Relaxed structures from a DFT study of Ta(NH)I5 adsorbed on N-terminated ε-TaN(10-11)

They can include metastable forms and reference structures, such as a clean host or a free molecule. Learned potentials proposed many of the starting structures, and made any amorphous part.

A slab (HI5N49Ta49), relaxed in rev-vdW-DF2 with the first 56 atoms held:
104
Lattice="10.7408 0 0 0 10.4199 0 0 0 27.5" pbc="T T F"
N 3.712 1.023 6
N 9.083 3.628 6
N 3.712 6.233 6
N 9.083 8.838 6
Ta 5.541 0 6.553
Ta 0.17 2.605 6.553
Ta 5.541 5.21 6.553
Ta 0.17 7.815 6.553
Ta 2.224 0 6.961
N 7.594 0.559 6.961
Ta 7.594 2.605 6.961
N 2.224 3.164 6.961
Ta 2.224 5.21 6.961
N 7.594 5.769 6.961
Ta 7.594 7.815 6.961
N 2.224 8.374 6.961
Ta 9.648 0 7.369
Ta 4.277 2.605 7.369
Ta 9.648 5.21 7.369
Ta 4.277 7.815 7.369
N 0.735 1.023 7.922
N 6.106 3.628 7.922
N 0.735 6.233 7.922
N 6.106 8.838 7.922
N 5.292 1.023 8.447
N 10.662 3.628 8.447
N 5.292 6.233 8.447
N 10.662 8.838 8.447
Ta 7.12 0 9
Ta 1.75 2.605 9
Ta 7.12 5.21 9
Ta 1.75 7.815 9
Ta 3.803 0 9.408
N 9.174 0.559 9.408
Ta 9.174 2.605 9.408
N 3.803 3.164 9.408
Ta 3.803 5.21 9.408
N 9.174 5.769 9.408
Ta 9.174 7.815 9.408
N 3.803 8.374 9.408
Ta 0.486 0 9.816
Ta 5.857 2.605 9.816
Ta 0.486 5.21 9.816
Ta 5.857 7.815 9.816
N 2.315 1.023 10.369
N 7.685 3.628 10.369
N 2.315 6.233 10.369
N 7.685 8.838 10.369
N 6.872 1.023 10.894
N 1.501 3.628 10.894
N 6.872 6.233 10.894
N 1.501 8.838 10.894
Ta 8.7 0 11.447
Ta 3.33 2.605 11.447
Ta 8.7 5.21 11.447
Ta 3.33 7.815 11.447
Ta 5.384 5.204 11.848
Ta 5.393 10.404 11.843
N 0.005 0.55 11.852
Ta 0.015 2.593 11.854
N 5.377 3.16 11.862
N 0.011 5.758 11.854
Ta 0.018 7.803 11.85
N 5.388 8.362 11.856
Ta 7.431 2.609 12.28
Ta 2.062 5.209 12.277
Ta 7.438 7.812 12.265
Ta 2.062 10.413 12.258
N 3.909 1.012 12.794
N 9.267 3.627 12.798
N 3.893 6.236 12.786
N 9.271 8.847 12.78
N 3.043 8.816 13.304
N 8.42 1.001 13.354
N 3.054 3.589 13.407
N 8.435 6.204 13.363
Ta 4.983 2.57 13.928
Ta 10.353 5.177 13.901
Ta 4.96 7.806 13.926
Ta 10.343 10.413 13.927
N 1.632 0.558 14.317
Ta 1.478 2.561 14.25
N 6.968 3.224 14.293
Ta 6.862 5.222 14.268
N 1.605 5.808 14.325
Ta 1.515 7.819 14.263
N 6.984 8.391 14.291
Ta 6.879 10.385 14.268
Ta 3.679 5.294 14.637
Ta 9.072 7.87 14.626
Ta 3.723 10.395 14.583
Ta 9.094 2.586 14.66
N 5.364 0.905 15.13
N 0.014 3.556 15.141
N 5.364 6.198 15.155
N 0.013 8.774 15.157
I 8.684 5.986 16.715
I 4.104 3.412 16.774
I 8.043 1.725 17.184
Ta 6.58 3.701 18.768
I 5.454 6.107 19.181
N 5.666 2.562 19.734
I 8.786 4.032 20.256
H 5.157 1.978 20.394

A slab (HI5N49Ta49, net moment 0.5 μB), relaxed in rev-vdW-DF2 with the first 56 atoms held:
104
Lattice="10.7408 0 0 0 10.4199 0 0 0 27.5" pbc="T T F"
N 3.712 1.023 6
N 9.083 3.628 6
N 3.712 6.233 6
N 9.083 8.838 6
Ta 5.541 0 6.553
Ta 0.17 2.605 6.553
Ta 5.541 5.21 6.553
Ta 0.17 7.815 6.553
Ta 2.224 0 6.961
N 7.594 0.559 6.961
Ta 7.594 2.605 6.961
N 2.224 3.164 6.961
Ta 2.224 5.21 6.961
N 7.594 5.769 6.961
Ta 7.594 7.815 6.961
N 2.224 8.374 6.961
Ta 9.648 0 7.369
Ta 4.277 2.605 7.369
Ta 9.648 5.21 7.369
Ta 4.277 7.815 7.369
N 0.735 1.023 7.922
N 6.106 3.628 7.922
N 0.735 6.233 7.922
N 6.106 8.838 7.922
N 5.292 1.023 8.447
N 10.662 3.628 8.447
N 5.292 6.233 8.447
N 10.662 8.838 8.447
Ta 7.12 0 9
Ta 1.75 2.605 9
Ta 7.12 5.21 9
Ta 1.75 7.815 9
Ta 3.803 0 9.408
N 9.174 0.559 9.408
Ta 9.174 2.605 9.408
N 3.803 3.164 9.408
Ta 3.803 5.21 9.408
N 9.174 5.769 9.408
Ta 9.174 7.815 9.408
N 3.803 8.374 9.408
Ta 0.486 0 9.816
Ta 5.857 2.605 9.816
Ta 0.486 5.21 9.816
Ta 5.857 7.815 9.816
N 2.315 1.023 10.369
N 7.685 3.628 10.369
N 2.315 6.233 10.369
N 7.685 8.838 10.369
N 6.872 1.023 10.894
N 1.501 3.628 10.894
N 6.872 6.233 10.894
N 1.501 8.838 10.894
Ta 8.7 0 11.447
Ta 3.33 2.605 11.447
Ta 8.7 5.21 11.447
Ta 3.33 7.815 11.447
Ta 0.02 2.597 11.838
N 5.381 3.167 11.849
Ta 0.02 7.807 11.848
N 5.376 8.363 11.846
Ta 5.387 10.405 11.843
N 0.017 0.558 11.854
Ta 5.374 5.206 11.862
N 0.021 5.766 11.86
Ta 2.081 0 12.266
Ta 7.439 2.601 12.251
Ta 2.082 5.203 12.282
Ta 7.433 7.811 12.259
N 3.916 1.019 12.808
N 9.274 3.622 12.78
N 3.88 6.227 12.829
N 9.273 8.835 12.796
N 8.425 0.997 13.318
N 8.396 6.205 13.322
N 3.09 3.596 13.374
N 3.054 8.832 13.365
Ta 10.351 0.021 13.929
Ta 5.017 2.566 13.921
Ta 10.326 5.239 13.925
Ta 4.961 7.793 13.918
N 1.606 0.614 14.249
Ta 6.891 10.367 14.231
Ta 1.52 2.608 14.321
N 7.032 3.187 14.263
Ta 6.85 5.219 14.276
N 1.579 5.835 14.266
Ta 1.496 7.832 14.27
N 6.994 8.363 14.311
Ta 9.087 2.636 14.589
Ta 9.093 7.844 14.598
Ta 3.68 0.036 14.707
Ta 3.614 5.219 14.787
N 5.423 0.894 15.096
N 10.658 3.623 15.141
N 5.365 6.222 15.12
N 10.726 8.793 15.155
N 2.363 3.769 15.984
H 1.448 4.266 16.156
I 5.371 3.499 16.8
I 2.848 0.565 17.42
I 2.945 6.459 17.628
Ta 2.754 3.675 17.916
I 0.265 3.446 18.852
I 4.106 3.275 20.239

A slab (HI5N49Ta49), relaxed in rev-vdW-DF2 with the first 56 atoms held:
104
Lattice="10.7408 0 0 0 10.4199 0 0 0 27.5" pbc="T T F"
N 3.712 1.023 6
N 9.083 3.628 6
N 3.712 6.233 6
N 9.083 8.838 6
Ta 5.541 0 6.553
Ta 0.17 2.605 6.553
Ta 5.541 5.21 6.553
Ta 0.17 7.815 6.553
Ta 2.224 0 6.961
N 7.594 0.559 6.961
Ta 7.594 2.605 6.961
N 2.224 3.164 6.961
Ta 2.224 5.21 6.961
N 7.594 5.769 6.961
Ta 7.594 7.815 6.961
N 2.224 8.374 6.961
Ta 9.648 0 7.369
Ta 4.277 2.605 7.369
Ta 9.648 5.21 7.369
Ta 4.277 7.815 7.369
N 0.735 1.023 7.922
N 6.106 3.628 7.922
N 0.735 6.233 7.922
N 6.106 8.838 7.922
N 5.292 1.023 8.447
N 10.662 3.628 8.447
N 5.292 6.233 8.447
N 10.662 8.838 8.447
Ta 7.12 0 9
Ta 1.75 2.605 9
Ta 7.12 5.21 9
Ta 1.75 7.815 9
Ta 3.803 0 9.408
N 9.174 0.559 9.408
Ta 9.174 2.605 9.408
N 3.803 3.164 9.408
Ta 3.803 5.21 9.408
N 9.174 5.769 9.408
Ta 9.174 7.815 9.408
N 3.803 8.374 9.408
Ta 0.486 0 9.816
Ta 5.857 2.605 9.816
Ta 0.486 5.21 9.816
Ta 5.857 7.815 9.816
N 2.315 1.023 10.369
N 7.685 3.628 10.369
N 2.315 6.233 10.369
N 7.685 8.838 10.369
N 6.872 1.023 10.894
N 1.501 3.628 10.894
N 6.872 6.233 10.894
N 1.501 8.838 10.894
Ta 8.7 0 11.447
Ta 3.33 2.605 11.447
Ta 8.7 5.21 11.447
Ta 3.33 7.815 11.447
Ta 5.385 5.203 11.845
N 0.023 5.762 11.846
Ta 0.025 7.803 11.846
N 5.377 8.368 11.845
N 0.012 0.554 11.853
Ta 0.021 2.598 11.853
N 5.377 3.167 11.851
Ta 5.389 10.414 11.863
Ta 7.427 2.6 12.266
Ta 2.086 5.203 12.259
Ta 7.435 7.818 12.259
Ta 2.066 10.414 12.268
N 3.908 1.042 12.799
N 9.262 3.633 12.774
N 3.896 6.222 12.793
N 9.281 8.828 12.785
N 8.427 6.22 13.309
N 8.431 0.983 13.371
N 3.028 3.592 13.432
N 3.023 8.77 13.376
Ta 4.97 2.631 13.924
Ta 10.347 5.194 13.907
Ta 4.987 7.784 13.901
Ta 10.348 10.376 13.91
Ta 6.882 5.238 14.233
N 1.591 5.782 14.2
N 1.604 0.542 14.29
N 6.973 3.227 14.286
Ta 1.507 7.775 14.328
N 7.011 8.381 14.313
Ta 6.896 10.383 14.299
Ta 1.511 2.546 14.385
Ta 3.687 0.015 14.623
Ta 9.035 2.677 14.63
Ta 9.099 7.827 14.586
Ta 3.611 5.274 14.729
N 10.681 3.593 15.139
N 5.406 6.201 15.118
N 10.725 8.768 15.17
N 5.426 0.998 15.277
N 4.473 3.651 15.859
H 5.214 4.134 16.402
I 8.682 0.75 16.667
Ta 4.281 1.83 16.699
I 2.43 6.124 17.146
I 3.656 9.484 17.315
I 1.648 2.286 17.414
I 5.795 2.139 18.916

A slab (HI5N49Ta49), relaxed in rev-vdW-DF2 with the first 56 atoms held:
104
Lattice="10.7408 0 0 0 10.4199 0 0 0 27.5" pbc="T T F"
N 3.712 1.023 6
N 9.083 3.628 6
N 3.712 6.233 6
N 9.083 8.838 6
Ta 5.541 0 6.553
Ta 0.17 2.605 6.553
Ta 5.541 5.21 6.553
Ta 0.17 7.815 6.553
Ta 2.224 0 6.961
N 7.594 0.559 6.961
Ta 7.594 2.605 6.961
N 2.224 3.164 6.961
Ta 2.224 5.21 6.961
N 7.594 5.769 6.961
Ta 7.594 7.815 6.961
N 2.224 8.374 6.961
Ta 9.648 0 7.369
Ta 4.277 2.605 7.369
Ta 9.648 5.21 7.369
Ta 4.277 7.815 7.369
N 0.735 1.023 7.922
N 6.106 3.628 7.922
N 0.735 6.233 7.922
N 6.106 8.838 7.922
N 5.292 1.023 8.447
N 10.662 3.628 8.447
N 5.292 6.233 8.447
N 10.662 8.838 8.447
Ta 7.12 0 9
Ta 1.75 2.605 9
Ta 7.12 5.21 9
Ta 1.75 7.815 9
Ta 3.803 0 9.408
N 9.174 0.559 9.408
Ta 9.174 2.605 9.408
N 3.803 3.164 9.408
Ta 3.803 5.21 9.408
N 9.174 5.769 9.408
Ta 9.174 7.815 9.408
N 3.803 8.374 9.408
Ta 0.486 0 9.816
Ta 5.857 2.605 9.816
Ta 0.486 5.21 9.816
Ta 5.857 7.815 9.816
N 2.315 1.023 10.369
N 7.685 3.628 10.369
N 2.315 6.233 10.369
N 7.685 8.838 10.369
N 6.872 1.023 10.894
N 1.501 3.628 10.894
N 6.872 6.233 10.894
N 1.501 8.838 10.894
Ta 8.7 0 11.447
Ta 3.33 2.605 11.447
Ta 8.7 5.21 11.447
Ta 3.33 7.815 11.447
N 0.004 5.755 11.843
Ta 0.017 7.8 11.839
N 0.004 0.558 11.853
Ta 0.011 2.597 11.855
N 5.389 3.16 11.856
Ta 5.393 5.201 11.851
N 5.388 8.365 11.861
Ta 5.39 10.409 11.851
Ta 2.063 0 12.265
Ta 7.448 2.596 12.268
Ta 2.064 5.205 12.261
Ta 7.447 7.815 12.268
N 3.9 1.022 12.794
N 9.259 3.618 12.809
N 3.901 6.226 12.797
N 9.279 8.845 12.789
N 3.035 3.604 13.322
N 3.054 8.817 13.328
N 8.429 0.994 13.446
N 8.427 6.212 13.365
Ta 4.959 2.626 13.921
Ta 10.346 5.177 13.909
Ta 4.98 7.834 13.936
Ta 10.376 10.367 13.906
N 6.943 3.21 14.224
Ta 1.526 7.758 14.227
N 1.63 0.588 14.314
Ta 1.494 2.607 14.262
Ta 6.863 5.213 14.286
N 1.629 5.754 14.321
N 6.974 8.427 14.259
Ta 6.831 10.413 14.254
Ta 3.723 0.039 14.601
Ta 3.728 5.231 14.596
Ta 8.982 2.702 14.734
Ta 9.093 7.796 14.682
N 0.01 3.587 15.136
N 0.064 8.715 15.098
N 5.349 0.986 15.161
N 5.343 6.194 15.156
I 9.8 0.715 16.82
I 8.304 7.167 17.19
I 7.621 3.436 17.261
H 1.028 4.595 17.822
N 0.35 3.942 18.209
Ta 9.876 2.889 18.893
I 0.443 1.015 20.302
I 8.775 4.303 20.864

A slab (HI5N49Ta49), relaxed in rev-vdW-DF2 with the first 56 atoms held:
104
Lattice="10.7408 0 0 0 10.4199 0 0 0 27.5" pbc="T T F"
N 3.712 1.023 6
N 9.083 3.628 6
N 3.712 6.233 6
N 9.083 8.838 6
Ta 5.541 0 6.553
Ta 0.17 2.605 6.553
Ta 5.541 5.21 6.553
Ta 0.17 7.815 6.553
Ta 2.224 0 6.961
N 7.594 0.559 6.961
Ta 7.594 2.605 6.961
N 2.224 3.164 6.961
Ta 2.224 5.21 6.961
N 7.594 5.769 6.961
Ta 7.594 7.815 6.961
N 2.224 8.374 6.961
Ta 9.648 0 7.369
Ta 4.277 2.605 7.369
Ta 9.648 5.21 7.369
Ta 4.277 7.815 7.369
N 0.735 1.023 7.922
N 6.106 3.628 7.922
N 0.735 6.233 7.922
N 6.106 8.838 7.922
N 5.292 1.023 8.447
N 10.662 3.628 8.447
N 5.292 6.233 8.447
N 10.662 8.838 8.447
Ta 7.12 0 9
Ta 1.75 2.605 9
Ta 7.12 5.21 9
Ta 1.75 7.815 9
Ta 3.803 0 9.408
N 9.174 0.559 9.408
Ta 9.174 2.605 9.408
N 3.803 3.164 9.408
Ta 3.803 5.21 9.408
N 9.174 5.769 9.408
Ta 9.174 7.815 9.408
N 3.803 8.374 9.408
Ta 0.486 0 9.816
Ta 5.857 2.605 9.816
Ta 0.486 5.21 9.816
Ta 5.857 7.815 9.816
N 2.315 1.023 10.369
N 7.685 3.628 10.369
N 2.315 6.233 10.369
N 7.685 8.838 10.369
N 6.872 1.023 10.894
N 1.501 3.628 10.894
N 6.872 6.233 10.894
N 1.501 8.838 10.894
Ta 8.7 0 11.447
Ta 3.33 2.605 11.447
Ta 8.7 5.21 11.447
Ta 3.33 7.815 11.447
Ta 5.384 5.204 11.848
Ta 5.394 10.404 11.843
N 0.006 0.549 11.852
Ta 0.015 2.592 11.854
N 5.377 3.16 11.862
N 0.011 5.758 11.854
Ta 0.018 7.803 11.85
N 5.388 8.362 11.856
Ta 7.431 2.61 12.28
Ta 2.062 5.209 12.277
Ta 7.438 7.812 12.264
Ta 2.062 10.413 12.258
N 3.909 1.012 12.793
N 9.267 3.627 12.798
N 3.893 6.236 12.786
N 9.271 8.847 12.78
N 3.043 8.815 13.304
N 8.42 1.001 13.354
N 3.054 3.589 13.407
N 8.435 6.204 13.364
Ta 4.983 2.57 13.928
Ta 10.353 5.176 13.901
Ta 4.96 7.807 13.926
Ta 10.343 10.413 13.926
N 1.632 0.558 14.317
Ta 1.478 2.56 14.25
N 6.968 3.224 14.293
Ta 6.862 5.222 14.268
N 1.605 5.807 14.325
Ta 1.515 7.819 14.263
N 6.984 8.391 14.29
Ta 6.879 10.384 14.268
Ta 3.68 5.294 14.636
Ta 9.071 7.87 14.626
Ta 3.723 10.395 14.583
Ta 9.094 2.585 14.66
N 5.364 0.905 15.13
N 0.014 3.555 15.141
N 5.364 6.198 15.155
N 0.013 8.774 15.157
I 8.682 5.982 16.715
I 4.104 3.412 16.775
I 8.042 1.714 17.177
Ta 6.579 3.689 18.769
I 5.461 6.096 19.192
N 5.662 2.549 19.731
I 8.79 4.008 20.253
H 5.149 1.964 20.387
